Relaxed structures: Pbcn W2C(010) on Fm-3m Li3Sb(111)

3 cells of W2C(010) on 4 of Li3Sb(111), with [100] along [1-10]; the film is strained by +2.6% and −1.9% in the plane and −0.1% along its normal. The learned potential PET-MAD placed the film on the substrate, for up to three pairs of terminations. DFT then relaxed up to 6 Å on each side of the interface, with the rest of the substrate held and the rest of the film rigid, and the same atoms of each slab alone.

The interface (24 C, 72 Li, 24 Sb and 48 W atoms), relaxed in r2SCAN+rVV10:
168
Lattice="-2.3072 3.9962 0 -13.8431 -7.9923 0 0 0 48" pbc="T T F"
Li -9.243 -0.013 7.243
Li -2.321 3.983 7.243
Li -13.699 -2.586 7.667
Li -6.778 1.411 7.667
Li -9.403 -2.771 7.775
Li -2.482 1.225 7.775
Sb -13.917 -5.374 8.395
Sb -6.995 -1.378 8.395
Sb -11.485 -1.308 8.654
Sb -4.563 2.688 8.654
Li -11.575 -4.027 9.279
Li -4.654 -0.03 9.279
Li -16.14 -3.992 9.681
Li -9.218 0.005 9.681
Li -9.323 -2.723 10.482
Li -13.735 -2.619 10.533
Li -2.402 1.273 10.482
Li -6.813 1.377 10.533
Li -13.855 -5.342 11.343
Li -6.934 -1.346 11.343
Li -11.513 -1.322 11.443
Li -4.592 2.674 11.443
Sb -11.536 -3.996 12.35
Sb -6.922 -3.996 12.35
Sb -4.614 0 12.35
Sb 0 0 12.35
Li -11.536 -6.66 13.292
Li -9.229 -2.664 13.292
Li -4.614 -2.664 13.292
Li -2.307 1.332 13.292
Li -13.843 -5.328 14.234
Li -9.229 -5.328 14.234
Li -6.921 -1.332 14.234
Li -2.307 -1.332 14.234
Li -11.536 -3.996 15.176
Li -6.922 -3.996 15.176
Li -4.614 0 15.176
Li 0 0 15.176
Sb -11.536 -6.66 16.118
Sb -9.229 -2.664 16.118
Sb -4.614 -2.664 16.118
Sb -2.307 1.332 16.118
Li -13.843 -5.328 17.059
Li -9.229 -5.328 17.059
Li -6.921 -1.332 17.059
Li -2.307 -1.332 17.059
Li -11.536 -3.996 18.001
Li -6.922 -3.996 18.001
Li -4.614 0 18.001
Li 0 0 18.001
Li -11.536 -6.66 18.943
Li -9.229 -2.664 18.943
Li -4.614 -2.664 18.943
Li -2.307 1.332 18.943
Sb -13.843 -5.328 19.885
Sb -9.229 -5.328 19.885
Sb -6.921 -1.332 19.885
Sb -2.307 -1.332 19.885
Li -11.536 -3.996 20.827
Li -6.922 -3.996 20.827
Li -4.614 0 20.827
Li 0 0 20.827
Li -11.536 -6.66 21.769
Li -9.229 -2.664 21.769
Li -4.614 -2.664 21.769
Li -2.307 1.332 21.769
Li -13.843 -5.328 22.711
Li -9.229 -5.328 22.711
Li -6.921 -1.332 22.711
Li -2.307 -1.332 22.711
Sb -11.529 -4.035 23.488
Sb -2.268 3.879 23.631
Sb -6.98 -3.885 23.696
Sb -4.664 0.043 23.747
Li -13.782 -2.72 24.474
Li -9.461 -2.542 24.498
Li -2.22 1.176 24.512
Li -4.683 -2.575 24.672
Li -4.275 2.535 25.453
Li -7.37 -1.146 25.571
Li -9.481 -5.008 25.713
Li -13.742 -6.246 25.759
Li -11.861 -3.809 26.108
Li -7.223 -3.719 26.537
Li -4.702 -0.166 26.573
Sb -9.829 -2.358 27.223
Sb -11.453 -6.209 27.286
Li -15.481 -4.646 27.272
Sb -1.836 0.482 27.334
Sb -7.118 0.995 27.691
Li -7.773 -1.36 28.53
Li -8.777 -4.298 28.64
Li -12.304 -3.83 28.627
Li -3.598 -1.065 28.65
Li -3.538 1.77 28.732
Li -13.531 -6.597 28.751
C -8.189 -2.66 30.015
C -13.007 -5.161 30.07
C -3.696 0.189 30.095
W -10.955 -5.501 30.232
W -10.213 -2.414 30.203
W -5.727 0.341 30.247
W -6.185 -2.819 30.27
W -1.62 0.005 30.274
W -15.003 -4.932 30.393
W -8.442 -4.166 31.512
C -10.565 -3.937 31.519
W -3.832 -1.386 31.548
C -5.962 -1.232 31.541
W -8.092 -1.081 31.537
W -13.067 -6.679 31.617
W -12.687 -3.68 31.568
C -1.377 1.465 31.641
W -3.51 1.67 31.588
W -10.367 -2.527 33.148
C -9.424 -0.581 33.11
C -4.843 2.118 33.148
W -10.788 -5.283 33.169
W -14.969 -5.142 33.224
C -14.029 -3.219 33.153
W -6.178 -2.631 33.164
W -1.613 0.067 33.216
W -5.764 0.16 33.158
W -13.102 -6.632 34.648
W -8.473 -3.987 34.634
W -12.665 -3.797 34.648
C -11.725 -1.892 34.625
W -3.894 -1.32 34.638
W -8.071 -1.146 34.634
C -7.125 0.759 34.629
W -3.461 1.528 34.644
C -2.524 3.445 34.64
W -10.769 -5.37 36.195
C -12.894 -5.224 36.188
W -15.018 -5.073 36.199
W -6.154 -2.706 36.195
C -8.28 -2.56 36.188
W -10.404 -2.409 36.199
W -1.54 -0.042 36.195
C -3.666 0.104 36.188
W -5.79 0.255 36.199
W -13.058 -6.696 37.661
W -8.444 -4.032 37.661
C -10.585 -3.892 37.675
W -12.728 -3.75 37.662
W -3.83 -1.368 37.661
C -5.971 -1.228 37.675
W -8.113 -1.086 37.662
C -1.356 1.436 37.675
W -3.499 1.578 37.662
C -14.047 -3.224 39.245
C -9.433 -0.56 39.245
C -4.818 2.104 39.245
W -10.851 -5.268 39.266
W -14.93 -5.181 39.269
W -6.237 -2.604 39.266
W -10.316 -2.516 39.269
W -5.702 0.148 39.269
W -1.622 0.06 39.266
W -13.264 -6.705 40.488
W -8.65 -4.041 40.488
W -12.518 -3.741 40.486
W -4.036 -1.377 40.488
W -7.903 -1.077 40.486
W -3.289 1.587 40.486
C -11.738 -1.894 40.821
C -7.123 0.77 40.821
C -2.509 3.434 40.821

The strained slab of Pbcn W2C(010) alone (24 C and 48 W atoms), relaxed in r2SCAN+rVV10:
72
Lattice="-2.3072 3.9962 0 -13.8431 -7.9923 0 0 0 24" pbc="T T F"
C -12.902 -5.221 6.605
C -8.288 -2.557 6.605
C -3.673 0.107 6.605
W -10.897 -5.486 6.924
W -14.907 -4.957 6.924
W -6.283 -2.822 6.924
W -10.292 -2.293 6.924
W -1.669 -0.158 6.924
W -5.678 0.371 6.924
W -13.072 -6.75 8.13
W -8.457 -4.085 8.13
C -10.595 -3.889 8.125
W -12.732 -3.693 8.13
W -3.843 -1.421 8.13
C -5.98 -1.225 8.125
W -8.118 -1.029 8.13
C -1.366 1.439 8.125
W -3.503 1.635 8.13
W -10.793 -5.261 9.749
W -15.011 -5.182 9.748
C -14.056 -3.223 9.71
W -6.179 -2.597 9.749
W -10.397 -2.518 9.748
C -9.441 -0.559 9.71
W -5.782 0.147 9.748
W -1.564 0.068 9.749
C -4.827 2.105 9.71
W -13.106 -6.641 11.22
W -8.492 -3.976 11.22
W -12.698 -3.802 11.22
C -11.748 -1.892 11.213
W -3.877 -1.312 11.22
W -8.084 -1.138 11.22
C -7.134 0.773 11.213
W -3.47 1.526 11.22
C -2.519 3.437 11.213
W -10.777 -5.368 12.771
C -12.903 -5.223 12.764
W -15.027 -5.071 12.774
W -6.163 -2.704 12.771
C -8.288 -2.558 12.764
W -10.413 -2.407 12.774
W -1.549 -0.04 12.771
C -3.674 0.106 12.764
W -5.798 0.257 12.774
W -13.067 -6.694 14.236
W -8.453 -4.03 14.236
W -12.736 -3.748 14.238
W -3.838 -1.366 14.236
W -8.122 -1.084 14.238
W -3.507 1.58 14.238
C -10.593 -3.89 14.251
C -5.979 -1.226 14.251
C -1.365 1.438 14.251
W -10.86 -5.266 15.842
W -14.939 -5.179 15.844
C -14.056 -3.222 15.82
W -6.245 -2.602 15.842
W -10.325 -2.515 15.844
C -9.441 -0.558 15.82
W -5.71 0.15 15.844
W -1.631 0.062 15.842
C -4.827 2.106 15.82
W -13.273 -6.703 17.064
W -8.659 -4.039 17.064
W -12.526 -3.739 17.062
W -4.044 -1.375 17.064
W -7.912 -1.075 17.062
W -3.298 1.589 17.062
C -11.746 -1.892 17.397
C -7.132 0.772 17.397
C -2.518 3.436 17.397

The interface (24 C, 72 Li, 24 Sb and 48 W atoms), relaxed in r2SCAN+rVV10:
168
Lattice="-2.3072 3.9962 0 -13.8431 -7.9923 0 0 0 48" pbc="T T F"
Li -9.243 -0.013 7.263
Li -2.321 3.983 7.263
Li -13.699 -2.586 7.687
Li -6.778 1.411 7.687
Li -9.403 -2.771 7.795
Li -2.482 1.225 7.795
Sb -13.917 -5.374 8.415
Sb -6.995 -1.378 8.415
Sb -11.485 -1.308 8.674
Sb -4.563 2.688 8.674
Li -11.575 -4.027 9.299
Li -4.654 -0.03 9.299
Li -16.14 -3.992 9.701
Li -9.218 0.005 9.701
Li -9.323 -2.723 10.502
Li -2.402 1.273 10.502
Li -13.735 -2.619 10.553
Li -6.813 1.377 10.553
Li -13.855 -5.342 11.363
Li -6.934 -1.346 11.363
Li -11.513 -1.322 11.463
Li -4.592 2.674 11.463
Sb -11.536 -3.996 12.37
Sb -6.922 -3.996 12.37
Sb -4.614 0 12.37
Sb 0 0 12.37
Li -11.536 -6.66 13.311
Li -9.229 -2.664 13.311
Li -4.614 -2.664 13.311
Li -2.307 1.332 13.311
Li -13.843 -5.328 14.253
Li -9.229 -5.328 14.253
Li -6.921 -1.332 14.253
Li -2.307 -1.332 14.253
Li -11.536 -3.996 15.195
Li -6.922 -3.996 15.195
Li -4.614 0 15.195
Li 0 0 15.195
Sb -11.536 -6.66 16.137
Sb -9.229 -2.664 16.137
Sb -4.614 -2.664 16.137
Sb -2.307 1.332 16.137
Li -13.843 -5.328 17.079
Li -9.229 -5.328 17.079
Li -6.921 -1.332 17.079
Li -2.307 -1.332 17.079
Li -11.536 -3.996 18.021
Li -6.922 -3.996 18.021
Li -4.614 0 18.021
Li 0 0 18.021
Li -11.536 -6.66 18.963
Li -9.229 -2.664 18.963
Li -4.614 -2.664 18.963
Li -2.307 1.332 18.963
Sb -13.843 -5.328 19.905
Sb -9.229 -5.328 19.905
Sb -6.921 -1.332 19.905
Sb -2.307 -1.332 19.905
Li -11.536 -3.996 20.847
Li -6.922 -3.996 20.847
Li -4.614 0 20.847
Li 0 0 20.847
Li -11.536 -6.66 21.789
Li -9.229 -2.664 21.789
Li -4.614 -2.664 21.789
Li -2.307 1.332 21.789
Li -13.843 -5.328 22.731
Li -9.229 -5.328 22.731
Li -6.921 -1.332 22.731
Li -2.307 -1.332 22.731
Sb -11.555 -4.028 23.5
Sb -6.957 -3.93 23.676
Sb -4.579 0.005 23.757
Sb -2.282 3.921 23.787
Li -13.754 -2.666 24.527
Li -9.406 -2.594 24.472
Li -4.692 -2.678 24.656
Li -2.22 1.276 24.686
Li -4.541 2.609 25.355
Li -9.324 -5 25.725
Li -7.367 -1.234 25.682
Li -13.674 -5.648 25.769
Li -11.674 -3.739 26.165
Li -4.687 -0.329 26.538
Li -7.099 -3.757 26.59
Li -15.832 -4.307 26.809
Sb -11.347 -6.163 27.233
Sb -9.612 -2.463 27.182
Sb -6.944 0.982 27.535
Sb -1.925 0.994 27.746
Li -4.322 1.882 28.098
Li -8.685 -4.426 28.588
Li -12.691 -4.2 28.639
Li -7.9 -1.325 28.71
Li -13.243 -6.827 28.844
Li -3.874 -0.961 29.006
C -14.102 -3.58 30.035
C -9.466 -0.733 30.006
C -4.796 1.897 30.049
W -10.721 -5.791 30.113
W -10.511 -2.57 30.114
W -15.178 -5.26 30.169
W -6.115 -2.992 30.176
W -1.448 -0.34 30.206
W -5.923 0.196 30.217
C -10.611 -4.163 31.498
W -13.125 -6.931 31.643
W -8.51 -4.294 31.603
W -12.714 -4 31.609
C -6.012 -1.42 31.58
W -8.119 -1.327 31.599
C -1.421 1.196 31.602
W -3.914 -1.594 31.672
W -3.546 1.357 31.697
W -10.804 -5.597 33.101
C -12.926 -5.452 33.118
W -15.052 -5.321 33.111
W -6.196 -2.925 33.105
C -8.324 -2.8 33.097
W -10.435 -2.669 33.077
W -1.587 -0.282 33.123
W -5.839 0.009 33.139
C -3.705 -0.135 33.158
W -13.149 -6.889 34.648
W -8.535 -4.239 34.632
W -12.7 -4.022 34.648
W -8.102 -1.37 34.641
C -11.768 -2.133 34.66
W -3.941 -1.564 34.668
C -7.178 0.53 34.679
W -3.482 1.305 34.663
C -2.546 3.2 34.675
C -14.086 -3.463 36.14
C -9.472 -0.799 36.14
C -4.858 1.865 36.14
W -10.852 -5.55 36.159
W -15.015 -5.37 36.162
W -6.238 -2.886 36.159
W -10.401 -2.706 36.162
W -1.623 -0.222 36.159
W -5.786 -0.042 36.162
W -13.121 -6.933 37.677
W -8.507 -4.269 37.677
C -10.625 -4.129 37.683
W -12.742 -3.985 37.682
W -3.893 -1.605 37.677
C -6.011 -1.465 37.683
W -8.128 -1.321 37.682
C -1.397 1.199 37.683
W -3.514 1.343 37.682
W -10.834 -5.593 39.198
C -12.931 -5.463 39.207
W -15.027 -5.33 39.198
W -6.22 -2.929 39.198
C -8.317 -2.799 39.207
W -10.413 -2.665 39.198
W -1.606 -0.265 39.198
C -3.702 -0.135 39.207
W -5.798 -0.001 39.198
W -13.065 -7.092 40.549
W -8.451 -4.428 40.549
W -3.837 -1.764 40.549
W -12.797 -3.832 40.551
W -8.183 -1.168 40.551
W -3.568 1.496 40.551
C -11.779 -2.132 40.827
C -7.165 0.532 40.827
C -2.551 3.196 40.827

The strained slab of Pbcn W2C(010) alone (24 C and 48 W atoms), relaxed in r2SCAN+rVV10:
72
Lattice="-2.3072 3.9962 0 -13.8431 -7.9923 0 0 0 24" pbc="T T F"
C -14.08 -3.464 6.545
C -9.465 -0.8 6.545
C -4.851 1.864 6.545
W -10.701 -5.782 6.808
W -15.15 -5.144 6.807
W -6.087 -3.118 6.808
W -10.536 -2.479 6.807
W -1.472 -0.454 6.808
W -5.921 0.185 6.807
C -10.618 -4.13 8.142
C -6.004 -1.466 8.142
C -1.389 1.198 8.142
W -13.137 -6.972 8.242
W -8.522 -4.308 8.242
W -12.714 -3.953 8.241
W -3.908 -1.644 8.242
W -8.1 -1.289 8.241
W -3.485 1.375 8.241
W -10.812 -5.607 9.702
C -12.926 -5.462 9.702
W -15.04 -5.318 9.702
W -6.198 -2.943 9.702
C -8.312 -2.798 9.702
W -10.425 -2.654 9.702
W -1.583 -0.279 9.702
C -3.697 -0.134 9.702
W -5.811 0.01 9.702
W -13.146 -6.892 11.245
W -8.531 -4.228 11.245
W -12.706 -4.033 11.245
W -3.917 -1.564 11.245
W -8.091 -1.369 11.245
W -3.477 1.296 11.245
C -11.772 -2.133 11.263
C -7.158 0.531 11.263
C -2.543 3.195 11.263
C -14.079 -3.465 12.731
C -9.464 -0.801 12.731
C -4.85 1.863 12.731
W -10.845 -5.552 12.75
W -15.008 -5.372 12.753
W -6.23 -2.888 12.75
W -10.394 -2.708 12.753
W -1.616 -0.224 12.75
W -5.779 -0.044 12.753
W -13.114 -6.935 14.268
W -8.5 -4.271 14.268
C -10.618 -4.131 14.274
W -12.735 -3.987 14.273
W -3.886 -1.607 14.268
C -6.003 -1.467 14.274
W -8.12 -1.323 14.273
C -1.389 1.197 14.274
W -3.506 1.341 14.273
W -10.827 -5.595 15.789
C -12.924 -5.465 15.799
W -15.02 -5.332 15.789
W -6.213 -2.931 15.789
C -8.309 -2.801 15.799
W -10.405 -2.667 15.789
W -1.598 -0.267 15.789
C -3.695 -0.137 15.799
W -5.791 -0.003 15.789
W -13.058 -7.094 17.14
W -8.444 -4.43 17.14
W -12.79 -3.834 17.142
W -3.829 -1.766 17.14
W -8.175 -1.17 17.142
W -3.561 1.494 17.142
C -11.772 -2.134 17.418
C -7.158 0.53 17.418
C -2.543 3.194 17.418
